Relaxed point defects in LuScC (C2/m)

Each is one defect in a periodic cell, named by the atoms that it adds and removes. Nearby atoms may have rearranged, and its site needn't be the most stable one. Unless it was free, the lattice is the bulk crystal's, which may come from another functional.

O in place of one C atom (C17Lu18OSc18, net moment 0.6 μB), relaxed in r2SCAN:
54
Lattice="0 -10.257 0 -6.8767 5.1285 5.7872 -17.3594 15.3855 -0.0473" pbc="T T T"
Sc -1.791 -8.545 0.686
Sc -1.792 -5.126 0.69
Sc -7.558 -3.414 0.673
Sc -1.791 -1.707 0.686
Sc -7.565 0.002 0.701
Sc -13.356 1.713 0.676
Sc -7.558 3.419 0.673
Sc -13.348 5.131 0.678
Sc -13.356 8.549 0.676
C -8.925 -1.678 1.349
C -8.924 1.683 1.349
C -3.142 -6.836 1.412
C -3.142 -3.416 1.412
C -3.141 0.003 1.411
C -14.721 3.444 1.429
C -8.919 5.131 1.386
C -14.721 6.818 1.429
C -14.718 10.26 1.392
Lu -10.448 0.003 2.134
Lu -10.431 3.422 2.128
Lu -16.226 5.131 2.114
Lu -10.431 6.84 2.128
Lu -16.228 8.549 2.127
Lu -16.228 11.97 2.127
Lu -4.639 -5.126 2.162
Lu -4.642 -1.708 2.162
Lu -4.642 1.713 2.162
Lu -8.013 -1.702 3.611
Lu -8.013 1.707 3.611
Lu -13.777 3.401 3.596
Lu -8.012 5.131 3.613
Lu -13.777 6.861 3.596
Lu -19.579 8.55 3.592
Lu -13.798 10.26 3.599
Lu -19.579 11.969 3.592
Lu -19.581 15.388 3.594
C -9.52 0.003 4.348
C -9.517 3.417 4.345
O -15.27 5.131 4.345
C -9.517 6.845 4.345
C -15.301 8.51 4.345
C -21.076 10.26 4.343
C -15.301 12.009 4.345
C -21.083 13.673 4.345
C -21.083 17.103 4.345
Sc -10.873 1.711 5.074
Sc -10.879 5.131 5.073
Sc -16.67 6.864 5.071
Sc -10.873 8.551 5.074
Sc -16.659 10.26 5.07
Sc -22.438 11.962 5.057
Sc -16.671 13.656 5.071
Sc -22.438 15.388 5.057
Sc -22.438 18.814 5.057
